Relaxed surfaces of PaTa2B3O12 (Fddd)

Miller indices refer to the conventional cell with roughly a = 9.0 Å, b = 27.1 Å, c = 5.6 Å. A slab's termination, or an adsorbate's site, needn't be the most stable one. Unless it was free, the lattice is the bulk crystal's, which may come from another functional.

A (131) slab (18 B, 72 O, 6 Pa and 12 Ta atoms), relaxed in r2SCAN:
108
Lattice="5.2915 0 0 0.8675 15.3945 0 0 0 27.1843" pbc="T T F"
O 1.125 7.016 7.73
O 2.478 2.121 7.901
O 4.935 12.482 7.919
B 2.127 6.238 8.136
B 3.559 1.346 8.184
O 2.071 14.451 8.248
O 3.209 9.517 8.345
B 0.689 11.678 8.258
O 4.89 1.81 8.391
O 4.916 4.359 8.355
O 3.435 6.659 8.396
O 2.137 4.872 8.491
O 0.606 10.306 8.462
O 4.397 15.349 8.452
O 2.025 11.991 8.613
Pa 4.885 8.327 8.736
Ta 1.131 3.18 8.943
Ta 3.482 13.387 8.987
Ta 3.93 5.045 9.821
Pa 0.944 15.359 9.807
Ta 2.366 10.249 9.945
O 5.215 6.606 10.225
O 1.318 8.498 10.221
O 3.767 11.709 10.243
O 1.476 1.616 10.287
O 2.814 3.394 10.256
O 5.127 13.498 10.285
O 5.494 3.819 10.566
O 3.965 9.11 10.633
O 2.614 14.095 10.642
O 2.299 6.306 10.788
B 1.115 7.184 10.912
O 0.88 11.319 10.926
O 3.809 1.218 10.99
B 2.659 2.125 11.026
B 4.979 12.189 10.97
O 4.143 4.85 11.931
B 5.28 3.936 12.019
B 3.824 9.272 12.082
O 2.606 10.131 12.051
B 2.32 14.319 12.092
O 1.15 15.208 12.095
O 0.887 7.368 12.37
O 4.843 12.317 12.407
O 2.489 2.217 12.487
O 1.13 4.458 12.743
O 2.078 13.012 12.746
O 3.501 14.913 12.737
O 5.111 2.683 12.763
O 3.663 8.019 12.794
O 5.019 9.764 12.802
Pa 2.633 6.064 12.985
Ta 4.118 0.944 13.054
Ta 1.176 11.158 13.061
Ta 1.477 2.914 14.13
Ta 5.287 8.095 14.123
Pa 3.83 13.189 14.2
O 0.484 1.176 14.422
O 2.961 4.34 14.447
O 4.385 6.241 14.438
O 1.444 9.489 14.382
O 2.8 11.234 14.39
O 5.332 14.794 14.442
O 3.106 1.642 14.697
O 1.619 6.936 14.778
O 5.576 11.885 14.815
O 5.313 4.045 15.089
B 4.142 4.934 15.092
O 3.857 9.122 15.133
B 2.638 9.98 15.103
B 1.183 15.316 15.166
O 2.32 14.403 15.253
B 2.936 1.734 16.159
O 1.787 2.641 16.194
B 1.483 7.064 16.214
O 5.582 7.934 16.259
B 5.348 12.069 16.273
O 4.163 12.947 16.396
O 3.848 5.158 16.542
O 0.101 0.039 16.618
O 2.498 10.143 16.552
O 2.782 0.464 16.928
O 4.119 2.242 16.898
O 1.335 5.754 16.899
O 2.695 7.544 16.941
O 5.145 10.755 16.964
O 1.248 12.647 16.959
Ta 4.097 9.004 17.239
Pa 0.227 3.893 17.377
Ta 2.533 14.208 17.363
Ta 4.465 0.678 18.242
Ta 2.98 5.866 18.198
Pa 1.577 10.926 18.449
O 4.438 7.261 18.572
O 2.066 3.904 18.732
O 0.565 8.947 18.723
O 4.325 14.381 18.694
O 0.705 2.048 18.794
O 3.254 9.736 18.839
O 3.027 12.594 18.788
O 1.547 14.893 18.83
O 4.392 4.801 18.936
B 0.482 7.575 18.926
B 2.036 2.512 19.001
B 4.335 13.014 19.048
O 3.117 1.737 19.284
O 1.527 6.771 19.266
O 5.337 12.236 19.454

A (031) slab (30 B, 120 O, 10 Pa and 20 Ta atoms), relaxed in r2SCAN:
180
Lattice="8.9882 0 0 0 16.0176 0 0 0 27.4494" pbc="T T F"
O 6.017 0.038 7.824
O 5.594 2.971 7.832
O 5.218 8.047 7.824
O 5.642 10.98 7.832
O 5.957 5.532 7.98
O 5.278 13.541 7.98
O 8.187 7.831 8.408
O 3.049 15.84 8.408
O 8.249 2.891 8.576
O 3.122 5.457 8.588
O 2.987 10.9 8.576
O 8.113 13.466 8.588
Pa 4.633 1.371 8.732
Pa 6.603 9.379 8.732
Ta 6.709 4.027 9.039
Ta 4.739 6.573 8.95
Ta 4.526 12.036 9.039
Ta 6.496 14.581 8.95
O 8.236 0.543 9.247
B 8.768 1.82 9.219
B 8.636 6.834 9.17
O 2.999 8.552 9.247
B 2.467 9.829 9.219
B 2.599 14.842 9.17
B 2.603 4.426 9.301
B 8.633 12.435 9.301
O 3.096 3.13 9.352
O 8.168 5.532 9.35
O 8.139 11.139 9.352
O 3.067 13.541 9.35
O 0.855 1.908 10.137
O 0.67 6.963 10.123
O 5.966 7.737 10.147
O 1.392 9.917 10.137
O 1.577 14.972 10.123
O 5.27 15.746 10.147
O 5.988 2.518 10.215
O 5.378 5.041 10.22
O 5.248 10.526 10.215
O 5.857 13.049 10.22
O 1.574 4.482 10.275
O 0.673 12.49 10.275
O 3.637 1.204 10.922
O 3.781 6.44 10.908
O 7.599 9.213 10.922
O 7.454 14.449 10.908
O 7.591 3.894 11.007
O 3.644 11.903 11.007
B 4.453 0.041 11.323
Ta 2.309 2.68 11.347
Pa 2.27 7.996 11.268
B 6.783 8.05 11.323
Ta 8.926 10.689 11.347
Pa 8.965 16.005 11.268
B 6.742 2.75 11.438
Ta 0.018 5.287 11.351
B 4.519 5.256 11.362
B 4.493 10.759 11.438
Ta 2.229 13.296 11.351
B 6.716 13.264 11.362
O 7.625 6.829 11.67
O 3.611 14.837 11.67
O 7.518 1.577 11.832
O 3.701 4.078 11.766
O 3.717 9.586 11.832
O 7.534 12.087 11.766
O 0.848 3.656 12.427
O 1.399 11.665 12.427
O 5.283 0.288 12.521
O 1.48 1.139 12.507
O 1.413 6.307 12.509
O 5.953 8.296 12.521
O 0.767 9.148 12.507
O 0.834 14.316 12.509
O 5.232 5.439 12.612
O 6.004 13.448 12.612
O 5.948 2.912 12.666
O 5.287 10.921 12.666
O 3.049 2.461 13.335
O 8.267 4.959 13.27
O 8.186 10.47 13.335
O 2.968 12.968 13.27
O 3.068 7.734 13.379
O 8.167 15.743 13.379
Ta 6.744 1.236 13.718
B 0.037 3.776 13.68
Ta 4.491 3.85 13.732
B 2.252 6.547 13.725
Pa 6.776 6.547 13.725
Ta 4.491 9.244 13.718
B 2.21 11.785 13.68
Ta 6.744 11.859 13.732
Pa 4.46 14.556 13.725
B 8.983 14.556 13.725
B 2.21 1.309 13.77
B 0.037 9.318 13.77
O 8.186 2.625 14.115
O 3.068 5.36 14.07
O 3.049 10.634 14.115
O 8.167 13.369 14.07
O 2.968 0.127 14.18
O 8.267 8.136 14.18
O 5.287 2.174 14.783
O 5.232 7.656 14.837
O 5.948 10.182 14.783
O 6.004 15.664 14.837
O 0.767 3.947 14.943
O 5.953 4.798 14.929
O 1.413 6.787 14.94
O 1.48 11.955 14.943
O 5.283 12.807 14.929
O 0.834 14.796 14.94
O 1.399 1.429 15.023
O 0.848 9.438 15.023
O 3.717 3.509 15.617
O 7.518 11.518 15.617
O 7.534 1.008 15.683
O 3.701 9.017 15.683
O 7.625 6.266 15.78
O 3.611 14.275 15.78
B 4.493 2.336 16.011
B 6.742 10.345 16.011
Ta 8.926 2.405 16.102
B 6.783 5.044 16.126
Ta 0.018 7.807 16.098
B 4.519 7.839 16.087
Ta 2.309 10.414 16.102
B 4.453 13.053 16.126
Ta 2.229 15.816 16.098
B 6.716 15.848 16.087
Pa 2.27 5.099 16.182
Pa 8.965 13.107 16.182
O 3.644 1.192 16.442
O 7.591 9.201 16.442
O 7.599 3.882 16.528
O 3.781 6.655 16.542
O 3.637 11.891 16.528
O 7.454 14.663 16.542
O 5.857 0.045 17.23
O 0.673 0.604 17.174
O 5.248 2.568 17.234
O 5.378 8.054 17.23
O 1.574 8.613 17.174
O 5.988 10.577 17.234
O 1.392 3.178 17.313
O 5.966 5.357 17.303
O 0.67 6.132 17.326
O 0.855 11.187 17.313
O 5.27 13.366 17.303
O 1.577 14.141 17.326
B 8.633 0.659 18.148
O 8.139 1.956 18.098
O 8.168 7.563 18.099
B 2.603 8.668 18.148
O 3.096 9.965 18.098
O 3.067 15.572 18.099
B 2.467 3.265 18.23
O 2.999 4.543 18.202
B 8.768 11.274 18.23
O 8.236 12.551 18.202
B 8.636 6.261 18.28
B 2.599 14.27 18.28
Ta 4.526 1.058 18.411
Ta 6.709 9.067 18.411
Ta 4.739 6.522 18.499
Ta 6.496 14.531 18.499
Pa 6.603 3.715 18.717
Pa 4.633 11.724 18.717
O 2.987 2.195 18.873
O 3.122 7.638 18.862
O 8.249 10.204 18.873
O 8.113 15.646 18.862
O 8.187 5.263 19.042
O 3.049 13.272 19.042
O 5.957 7.563 19.469
O 5.278 15.572 19.469
O 5.642 2.114 19.618
O 5.218 5.047 19.625
O 5.594 10.123 19.618
O 6.017 13.056 19.625

A (101) slab (30 B, 120 O, 10 Pa and 20 Ta atoms), relaxed in r2SCAN:
180
Lattice="5.2915 0 0 0 27.3008 0 0 0 27.3401" pbc="T T F"
O 4.046 7.771 7.831
O 1.598 8.362 7.817
O 4.244 25.764 7.817
O 1.4 26.355 7.831
O 4.307 16.833 7.89
O 1.661 17.293 7.89
O 4.477 1.655 8.42
O 1.831 5.17 8.42
O 4.378 10.406 8.511
O 1.541 14.501 8.517
O 4.186 19.625 8.517
O 1.732 23.72 8.511
Pa 0.405 6.893 8.704
Pa 3.051 27.233 8.704
Ta 0.551 16.144 8.911
Ta 3.196 17.982 8.911
Ta 3.039 8.981 8.982
Ta 0.394 25.145 8.982
B 0.174 2.098 9.19
B 2.82 4.728 9.19
B 0.145 10.881 9.196
B 2.601 13.934 9.175
O 3.891 14.436 9.177
O 1.245 19.69 9.177
B 5.247 20.192 9.175
B 2.79 23.245 9.196
O 1.461 1.574 9.294
O 4.107 5.251 9.294
O 1.469 10.44 9.331
O 4.115 23.686 9.331
O 2.032 7.609 10.119
O 0.032 11.923 10.128
O 2.487 12.865 10.104
O 5.133 21.261 10.104
O 2.678 22.203 10.128
O 4.678 26.517 10.119
O 0.111 3.085 10.203
O 2.757 3.741 10.203
O 4.612 8.327 10.173
O 2.032 16.817 10.155
O 4.677 17.309 10.155
O 1.967 25.799 10.173
O 3.247 0.885 10.911
O 0.602 5.94 10.911
O 3.226 9.952 10.918
O 0.651 15.23 10.872
O 3.297 18.896 10.872
O 0.58 24.174 10.918
Pa 4.446 13.653 11.216
Pa 1.801 20.473 11.216
B 4.392 0.047 11.288
Ta 1.833 2.284 11.289
Ta 4.479 4.541 11.289
B 1.747 6.778 11.288
B 4.429 9.164 11.333
Ta 1.782 11.304 11.312
Ta 4.428 22.822 11.312
B 1.783 24.962 11.333
B 1.783 16.022 11.359
B 4.429 18.104 11.359
O 0.321 0.873 11.612
O 2.967 5.952 11.612
O 0.35 9.954 11.738
O 2.996 24.172 11.738
O 2.934 15.21 11.755
O 0.288 18.916 11.755
O 3.431 3.165 12.4
O 0.785 3.66 12.4
O 3.375 12.074 12.429
O 0.73 22.052 12.429
O 1.5 7.615 12.494
O 0.829 12.788 12.451
O 3.475 21.338 12.451
O 4.145 26.511 12.494
O 4.271 8.422 12.569
O 1.599 16.775 12.598
O 4.244 17.351 12.598
O 1.625 25.704 12.569
O 2.117 1.605 13.239
O 4.763 5.22 13.239
O 2.045 10.51 13.262
O 4.719 14.46 13.326
O 2.074 19.666 13.326
O 4.691 23.616 13.262
Pa 0.607 0.034 13.67
B 3.253 2.418 13.67
B 0.607 4.407 13.67
Pa 3.253 6.791 13.67
Ta 0.607 9.108 13.67
B 3.253 11.281 13.67
B 0.607 13.631 13.67
Ta 3.253 15.933 13.67
Ta 0.607 18.193 13.67
B 3.253 20.495 13.67
B 0.607 22.845 13.67
Ta 3.253 25.018 13.67
O 1.786 14.46 14.014
O 4.432 19.666 14.014
O 4.389 1.605 14.101
O 1.743 5.22 14.101
O 4.46 10.51 14.078
O 1.815 23.616 14.078
O 4.907 16.775 14.742
O 2.261 17.351 14.742
O 5.006 7.615 14.846
O 2.235 8.422 14.771
O 4.881 25.704 14.771
O 2.361 26.511 14.846
O 3.075 3.165 14.94
O 0.429 3.66 14.94
O 3.13 12.074 14.912
O 0.385 12.788 14.889
O 3.031 21.338 14.889
O 0.485 22.052 14.912
O 0.864 9.954 15.602
O 3.572 15.21 15.585
O 0.926 18.916 15.585
O 3.51 24.172 15.602
O 0.893 0.873 15.728
O 3.539 5.952 15.728
B 2.077 9.164 16.007
Ta 4.723 11.304 16.028
B 4.722 16.022 15.981
B 2.077 18.104 15.981
Ta 2.078 22.822 16.028
B 4.723 24.962 16.007
B 2.113 0.047 16.052
Ta 4.673 2.284 16.051
Ta 2.027 4.541 16.051
B 4.759 6.778 16.052
Pa 2.059 13.653 16.124
Pa 4.705 20.473 16.124
O 3.258 0.885 16.429
O 0.613 5.94 16.429
O 3.28 9.952 16.423
O 0.634 24.174 16.423
O 0.563 15.23 16.468
O 3.209 18.896 16.468
O 1.103 3.085 17.137
O 3.749 3.741 17.137
O 4.474 7.609 17.221
O 1.893 8.327 17.167
O 1.182 11.923 17.212
O 4.019 12.865 17.236
O 4.474 16.817 17.185
O 1.829 17.309 17.185
O 1.373 21.261 17.236
O 3.828 22.203 17.212
O 4.539 25.799 17.167
O 1.828 26.517 17.221
O 5.044 1.574 18.046
O 2.399 5.251 18.046
O 5.037 10.44 18.009
O 2.391 23.686 18.009
B 1.04 2.098 18.15
B 3.686 4.728 18.15
B 1.07 10.881 18.144
B 3.715 23.245 18.144
B 3.905 13.934 18.165
O 2.615 14.436 18.163
O 5.261 19.69 18.163
B 1.259 20.192 18.165
Ta 3.466 8.981 18.359
Ta 0.664 16.144 18.429
Ta 3.309 17.982 18.429
Ta 0.821 25.145 18.359
Pa 0.809 6.893 18.636
Pa 3.455 27.233 18.636
O 2.128 10.406 18.829
O 4.965 14.501 18.824
O 2.319 19.625 18.824
O 4.774 23.72 18.829
O 2.029 1.655 18.92
O 4.674 5.17 18.92
O 2.46 7.771 19.509
O 4.907 8.362 19.523
O 2.199 16.833 19.45
O 4.845 17.293 19.45
O 2.262 25.764 19.523
O 5.106 26.355 19.509

A (111) slab (18 B, 72 O, 6 Pa and 12 Ta atoms), relaxed in r2SCAN with the first 48 atoms held:
108
Lattice="5.2915 0 0 -1.4747 13.855 0 0 0 30.3175" pbc="T T F"
O 0.594 4.728 12.224
Ta 4.424 3.229 12.274
O 0.16 10.848 12.425
O 2.699 11.601 12.536
B 1.778 5.506 12.67
O 2.963 4.623 12.826
O 3.22 8.694 12.796
O 3.408 1.708 13.132
B 4.424 7.869 13.08
O 0.762 2.2 13.218
Ta 1.778 9.953 13.442
O 0.337 8.549 13.626
O 2.098 0.026 13.709
Pa -0.868 12.23 13.838
O 1.528 6.131 13.993
O 4.28 6.878 14.143
B 3.253 0.738 14.249
O 4.744 3.589 14.328
O 2.933 13.74 14.517
B 0.607 2.736 14.596
O 3.396 10.452 14.702
O 0.857 11.199 14.852
Pa 3.253 5.099 15.007
O 1.762 3.449 15.136
O 2.049 8.78 15.219
Ta 0.607 7.376 15.403
O 3.098 1.274 15.627
O 0.452 1.767 15.713
B 3.253 9.461 15.765
O -0.835 8.636 16.049
O -0.577 12.706 16.019
B 0.607 11.824 16.176
O -0.314 5.728 16.309
O 2.225 6.482 16.42
Ta 4.728 0.246 16.571
O 1.792 12.602 16.621
Ta 2.082 2.416 16.949
O 3.543 3.915 16.899
O 3.109 10.035 17.1
O 0.357 10.789 17.211
B 4.728 4.693 17.344
O 0.62 3.811 17.501
O 0.878 7.881 17.471
O 1.066 0.895 17.807
B 2.082 7.056 17.755
O 3.711 1.388 17.893
Ta -0.564 9.14 18.117
O 3.286 7.737 18.301
O 2.782 11.707 7.805
O -0.064 12.273 7.899
O 0.286 9.546 8.153
B 1.363 8.953 8.709
Ta -1.064 10.877 8.841
O 4.456 0.904 8.948
O 2.671 9.403 8.93
Pa 1.576 12.983 8.924
O 1.315 7.709 9.369
O 3.897 6.951 9.461
O 1.738 4.375 9.606
O 1.434 0.663 9.815
B 0.149 1.199 9.786
O 0.511 11.335 10.103
Pa 0.26 5.963 10.243
O 3.209 12.062 10.2
B 2.731 3.79 10.266
O 4.038 4.276 10.434
O -0.876 9.618 10.576
Ta 3.027 8.178 10.723
O 0.069 2.006 10.956
O 2.697 2.647 11.083
B 0.341 10.297 11.107
O 1.753 13.547 11.291
O 1.513 9.439 11.367
B 2.908 12.657 11.495
O 1.982 6.524 11.593
O -0.697 7.275 11.77
Ta 1.794 1.002 11.893
O -1.171 13.438 11.967
O 3.573 13.029 18.34
O 4.449 5.324 18.632
Pa 2.062 11.436 18.576
O 1.919 6.022 18.798
B -0.577 13.772 18.879
O 2.37 2.828 18.976
B 3.507 1.964 19.235
O 0.565 12.907 19.198
O 1.228 9.514 19.4
O 4.045 10.441 19.536
O 4.649 2.656 19.836
Pa 0.817 4.303 19.8
O -0.237 7.946 19.92
Ta 3.574 6.469 20.018
B 1.113 8.333 20.134
O 0.641 0.475 20.202
O 3.28 0.975 20.293
B 3.924 11.334 20.646
O 2.151 7.709 20.746
O 2.632 11.811 20.716
O -0.283 5.692 21.006
O 2.668 4.841 21.066
Ta 0.659 13.476 21.326
O -0.311 11.763 21.395
Ta 4.782 1.445 21.611
O 1.328 3.066 21.663
B 2.61 3.589 21.76
O 3.695 2.937 22.277
O 3.683 0.102 22.422
O 1.015 0.542 22.521
